Relaxed structures from a DFT study of interstitial N in HfZrO4 (Pc); polar orthorhombic phase, Hf and Zr in alternate (001) planes

They can include metastable forms, forms that only their symmetry keeps from distorting, and reference structures, such as a clean host or a free molecule. Many lattices were held, and may come from another functional. Learned potentials proposed many of the starting structures, and made any amorphous part.

A supercell with the defect (16 Hf, 1 N, 64 O and 16 Zr atoms, charge +3), relaxed in r2SCAN:
97
Lattice="10.5309 0 -0.0159 -0.0154 5.0511 10.1562 5.2654 -10.1022 -0.008" pbc="T T T"
Hf 5.43 -8.958 0.026
Hf 13.338 -6.265 0.02
Hf 8.06 -6.198 0.003
Hf 8.081 -1.162 0.007
O 6.662 -5.233 1.249
O 11.929 -5.23 1.23
O 9.295 -4.83 1.212
O 6.671 -0.169 1.25
O 4.034 0.199 1.214
O 4.036 -4.852 1.265
O 1.421 -0.22 1.26
O 9.324 0.199 1.282
O 11.205 -7.92 1.818
O 13.845 -7.214 1.842
O 5.95 -2.858 1.773
O 11.215 -2.878 1.792
O 3.343 -2.171 1.754
O 8.599 -2.119 1.836
O 6.001 -7.945 1.88
O 8.613 -7.176 1.861
Zr 10.41 -6.154 2.424
Zr 2.527 1.143 2.429
Zr 5.089 -6.233 2.512
Zr 13.015 -3.858 2.505
Zr 7.711 -3.803 2.452
Zr 5.104 -1.163 2.501
Zr 7.734 1.165 2.549
Zr 10.406 -1.158 2.562
O 9.2 -4.725 3.723
O 11.752 -5.268 3.796
O 6.453 -5.191 3.781
O 3.843 -4.869 3.823
O 6.532 -0.27 3.813
O 1.27 -0.031 3.837
O 3.907 0.204 3.78
O 9.122 0.199 3.834
O 12.446 -2.821 4.311
O 4.546 -2.173 4.328
O 15.18 -7.244 4.372
O 7.224 -2.956 4.424
O 9.861 -2.127 4.409
O 7.143 2.162 4.376
O 7.609 -7.789 4.493
O 9.777 -7.09 4.591
Hf 7.996 -5.723 5.014
Hf 10.764 -3.839 5.049
Hf 13.354 -6.25 5.052
Hf 5.364 -3.835 5.093
Hf 2.833 -1.165 5.079
Hf 8.083 -1.211 5.07
Hf 5.515 1.03 5.133
Hf 10.624 1.124 5.145
N 3.552 2.16 5.232
O 11.969 -5.247 6.305
O 14.584 -4.895 6.329
O 9.304 -4.809 6.325
O 6.694 -0.197 6.341
O 11.941 -0.224 6.334
O 9.307 0.169 6.346
O 6.661 -5.179 6.383
O 4.07 0.069 6.406
O 3.282 2.777 6.485
O 5.931 -2.881 6.905
O 11.212 -2.918 6.898
O 3.318 -2.226 6.855
O 8.558 -2.146 6.924
O 0.712 2.15 6.903
O 5.912 2.154 6.897
O 8.587 2.857 6.869
Zr 15.624 -6.252 7.612
Zr 10.452 -6.189 7.602
Zr 13.021 -3.882 7.602
Zr 10.346 -1.231 7.623
Zr 7.726 1.191 7.644
Zr 7.717 -3.808 7.692
Zr 5.098 -1.231 7.677
Zr 2.413 1.046 7.691
O 11.751 -5.257 8.877
O 6.477 -5.244 8.906
O 9.126 -4.893 8.855
O 14.384 -4.865 8.896
O 6.469 -0.183 8.902
O 11.738 -0.207 8.885
O 3.819 0.141 8.933
O 9.106 0.187 8.883
O 4.455 2.8 9.271
O 12.425 -2.875 9.434
O 1.871 2.193 9.384
O 9.77 2.861 9.427
O 7.158 -2.866 9.497
O 4.525 -2.212 9.495
O 9.776 -2.192 9.452
O 7.141 2.203 9.458
Hf 10.705 -3.862 10.136
Hf 5.396 1.173 10.13
Hf 10.674 1.199 10.126
Hf 2.787 3.863 10.116

A supercell with the defect (16 Hf, 1 N, 64 O and 16 Zr atoms, charge +3), relaxed in HSE06:
97
Lattice="10.5309 0 -0.0159 -0.0154 5.0511 10.1562 5.2654 -10.1022 -0.008" pbc="T T T"
Hf 5.428 -8.951 0.035
Hf 10.721 -8.904 -0.009
Hf 13.337 -6.269 0.03
Hf 8.057 -6.201 0.018
Hf 8.077 -1.165 0.015
O 11.939 -5.219 1.238
O 9.309 -4.839 1.219
O 4.041 0.194 1.222
O 6.675 -5.217 1.26
O 4.047 -4.863 1.272
O 1.432 -0.208 1.264
O 6.68 -0.155 1.258
O 9.335 0.19 1.289
O 3.356 -2.185 1.737
O 11.222 -7.899 1.803
O 8.632 -7.191 1.85
O 13.863 -7.23 1.828
O 11.229 -2.861 1.779
O 5.962 -2.84 1.762
O 8.613 -2.134 1.819
O 6.019 -7.926 1.866
Zr 10.414 -6.149 2.428
Zr 2.53 1.141 2.434
Zr 5.089 -6.234 2.523
Zr 13.015 -3.851 2.513
Zr 7.708 -3.794 2.465
Zr 5.1 -1.163 2.509
Zr 10.404 -1.159 2.567
Zr 7.734 1.169 2.56
O 9.183 -4.735 3.727
O 6.448 -5.187 3.795
O 11.74 -5.25 3.796
O 3.832 -4.879 3.825
O 6.519 -0.256 3.816
O 1.252 -0.014 3.835
O 3.894 0.186 3.779
O 9.108 0.186 3.837
O 12.434 -2.808 4.295
O 4.533 -2.186 4.312
O 15.175 -7.256 4.357
O 7.208 -2.937 4.401
O 9.848 -2.137 4.39
O 7.141 2.172 4.362
O 7.652 -7.791 4.485
O 9.782 -7.099 4.596
Hf 7.992 -5.727 5.025
Hf 13.353 -6.252 5.062
Hf 5.363 -3.827 5.104
Hf 10.761 -3.832 5.056
Hf 2.832 -1.17 5.088
Hf 8.079 -1.215 5.078
Hf 5.518 1.034 5.146
Hf 10.612 1.121 5.156
N 3.572 2.167 5.218
O 11.979 -5.237 6.313
O 14.593 -4.905 6.336
O 9.313 -4.826 6.328
O 6.704 -0.182 6.348
O 11.946 -0.215 6.339
O 6.672 -5.161 6.392
O 4.076 0.062 6.409
O 9.314 0.155 6.355
O 3.296 2.753 6.461
O 3.329 -2.241 6.841
O 5.942 -2.859 6.892
O 11.223 -2.902 6.885
O 8.571 -2.165 6.907
O 0.72 2.165 6.887
O 5.927 2.169 6.891
O 8.599 2.84 6.856
Zr 15.618 -6.257 7.62
Zr 10.454 -6.189 7.612
Zr 13.018 -3.878 7.61
Zr 10.34 -1.235 7.633
Zr 7.712 -3.803 7.703
Zr 5.092 -1.23 7.686
Zr 2.404 1.048 7.696
Zr 7.722 1.194 7.657
O 6.46 -5.23 8.909
O 11.736 -5.242 8.88
O 9.11 -4.903 8.855
O 14.367 -4.877 8.899
O 6.45 -0.17 8.907
O 11.719 -0.19 8.885
O 3.8 0.131 8.934
O 9.087 0.173 8.889
O 4.447 2.793 9.257
O 12.413 -2.859 9.417
O 9.764 -2.205 9.436
O 1.86 2.206 9.366
O 7.13 2.217 9.442
O 9.756 2.849 9.41
O 7.144 -2.851 9.48
O 4.511 -2.223 9.476
Hf 5.392 1.182 10.14
Hf 10.672 1.207 10.135
Hf 2.784 3.859 10.119

A supercell with the defect (16 Hf, 1 N, 64 O and 16 Zr atoms, charge +3), relaxed in PBEsol:
97
Lattice="10.5309 0 -0.0159 -0.0154 5.0511 10.1562 5.2654 -10.1022 -0.008" pbc="T T T"
Hf 5.431 -8.958 0.026
Hf 13.338 -6.266 0.019
Hf 8.061 -6.199 0.003
Hf 8.082 -1.163 0.007
O 11.929 -5.228 1.236
O 9.294 -4.83 1.219
O 4.033 0.199 1.221
O 6.662 -5.233 1.257
O 4.035 -4.853 1.272
O 1.42 -0.222 1.267
O 6.67 -0.168 1.256
O 9.324 0.198 1.29
O 11.213 -7.913 1.811
O 13.851 -7.219 1.837
O 5.954 -2.853 1.77
O 11.218 -2.874 1.79
O 3.347 -2.176 1.751
O 8.604 -2.123 1.833
O 6.007 -7.94 1.875
O 8.621 -7.181 1.857
Zr 10.407 -6.15 2.424
Zr 2.525 1.141 2.429
Zr 5.086 -6.232 2.512
Zr 13.011 -3.859 2.504
Zr 7.707 -3.805 2.451
Zr 5.101 -1.161 2.499
Zr 7.731 1.164 2.546
Zr 10.402 -1.157 2.563
O 9.202 -4.718 3.723
O 11.752 -5.267 3.799
O 6.448 -5.191 3.783
O 3.84 -4.869 3.827
O 6.529 -0.272 3.814
O 1.266 -0.026 3.841
O 3.903 0.201 3.781
O 9.117 0.198 3.836
O 12.444 -2.822 4.303
O 4.546 -2.17 4.323
O 15.18 -7.244 4.366
O 7.225 -2.962 4.42
O 9.86 -2.124 4.406
O 7.148 2.158 4.37
O 7.637 -7.793 4.48
O 9.797 -7.068 4.59
Hf 7.996 -5.719 5.015
Hf 10.765 -3.839 5.048
Hf 13.356 -6.252 5.051
Hf 5.363 -3.833 5.093
Hf 2.832 -1.163 5.076
Hf 8.08 -1.212 5.069
Hf 5.516 1.033 5.131
Hf 10.615 1.12 5.148
N 3.577 2.167 5.22
O 11.971 -5.246 6.311
O 14.584 -4.897 6.337
O 9.304 -4.809 6.336
O 6.687 -0.197 6.349
O 11.93 -0.231 6.34
O 6.66 -5.178 6.393
O 4.056 0.079 6.412
O 9.299 0.166 6.354
O 3.29 2.769 6.472
O 3.322 -2.229 6.848
O 5.934 -2.876 6.902
O 11.217 -2.916 6.896
O 8.56 -2.151 6.919
O 0.717 2.153 6.898
O 5.92 2.16 6.895
O 8.594 2.851 6.866
Zr 15.622 -6.252 7.611
Zr 10.451 -6.185 7.603
Zr 13.02 -3.883 7.6
Zr 10.341 -1.233 7.62
Zr 7.72 1.19 7.644
Zr 7.714 -3.81 7.692
Zr 5.091 -1.227 7.674
Zr 2.404 1.04 7.687
O 11.751 -5.257 8.88
O 6.475 -5.245 8.91
O 9.125 -4.893 8.86
O 14.382 -4.865 8.899
O 6.465 -0.185 8.905
O 11.734 -0.21 8.888
O 3.816 0.143 8.936
O 9.103 0.186 8.886
O 4.458 2.803 9.266
O 12.427 -2.878 9.426
O 9.776 -2.191 9.444
O 1.871 2.191 9.376
O 9.77 2.862 9.421
O 7.159 -2.87 9.493
O 4.524 -2.21 9.485
O 7.142 2.2 9.453
Hf 10.706 -3.861 10.135
Hf 5.395 1.173 10.13
Hf 10.674 1.198 10.125
Hf 2.788 3.861 10.115

A supercell with the defect (16 Hf, 1 N, 64 O and 16 Zr atoms, charge +3), relaxed in RPBE:
97
Lattice="10.5309 0 -0.0159 -0.0154 5.0511 10.1562 5.2654 -10.1022 -0.008" pbc="T T T"
Hf 5.433 -8.963 0.015
Hf 13.339 -6.267 0.011
Hf 8.062 -6.199 -0.01
Hf 8.082 -1.162 -0.001
O 6.649 -5.248 1.243
O 11.917 -5.24 1.223
O 9.279 -4.817 1.207
O 6.656 -0.183 1.245
O 4.023 0.207 1.209
O 4.024 -4.842 1.261
O 1.409 -0.233 1.26
O 9.311 0.211 1.279
O 11.189 -7.936 1.84
O 5.939 -2.867 1.789
O 11.204 -2.887 1.811
O 3.333 -2.163 1.775
O 5.988 -7.957 1.897
O 8.599 -7.163 1.879
O 13.829 -7.203 1.864
O 8.587 -2.103 1.863
Zr 10.404 -6.157 2.414
Zr 7.708 -3.806 2.437
Zr 2.525 1.146 2.42
Zr 5.086 -6.233 2.498
Zr 13.009 -3.863 2.493
Zr 5.101 -1.16 2.491
Zr 7.728 1.16 2.537
Zr 10.405 -1.153 2.555
O 9.217 -4.706 3.707
O 11.759 -5.289 3.787
O 6.45 -5.194 3.759
O 3.847 -4.855 3.813
O 6.542 -0.288 3.802
O 1.284 -0.041 3.832
O 3.915 0.22 3.771
O 9.13 0.215 3.823
O 12.467 -2.845 4.323
O 4.568 -2.149 4.344
O 15.196 -7.221 4.386
O 7.251 -2.99 4.45
O 9.887 -2.102 4.43
O 7.155 2.142 4.387
O 7.597 -7.785 4.493
O 9.788 -7.067 4.6
Hf 13.354 -6.252 5.038
Hf 7.993 -5.708 4.997
Hf 10.767 -3.841 5.042
Hf 5.36 -3.838 5.083
Hf 2.831 -1.164 5.068
Hf 8.085 -1.213 5.062
Hf 5.513 1.027 5.119
Hf 10.625 1.128 5.133
N 3.548 2.167 5.239
O 11.955 -5.26 6.299
O 14.567 -4.886 6.325
O 9.29 -4.789 6.328
O 6.677 -0.216 6.339
O 11.925 -0.239 6.33
O 9.29 0.183 6.34
O 6.643 -5.199 6.379
O 4.053 0.078 6.405
O 3.271 2.789 6.501
O 5.918 -2.9 6.927
O 11.202 -2.931 6.921
O 3.306 -2.216 6.875
O 8.544 -2.131 6.948
O 0.704 2.136 6.924
O 5.902 2.141 6.913
O 8.575 2.867 6.887
Zr 15.619 -6.253 7.601
Zr 10.446 -6.189 7.589
Zr 13.019 -3.89 7.592
Zr 10.344 -1.226 7.609
Zr 7.722 1.185 7.632
Zr 7.713 -3.816 7.679
Zr 5.096 -1.23 7.665
Zr 2.412 1.034 7.68
O 9.137 -4.881 8.847
O 6.49 -5.264 8.895
O 11.761 -5.279 8.867
O 14.395 -4.853 8.885
O 6.481 -0.201 8.891
O 11.752 -0.231 8.877
O 3.832 0.152 8.924
O 9.121 0.203 8.871
O 4.473 2.817 9.281
O 1.894 2.169 9.394
O 9.791 2.883 9.443
O 7.185 -2.896 9.515
O 12.451 -2.905 9.452
O 4.55 -2.19 9.512
O 9.802 -2.167 9.469
O 7.165 2.177 9.476
Hf 10.704 -3.866 10.122
Hf 5.398 1.168 10.121
Hf 10.676 1.195 10.115
Hf 2.789 3.862 10.11
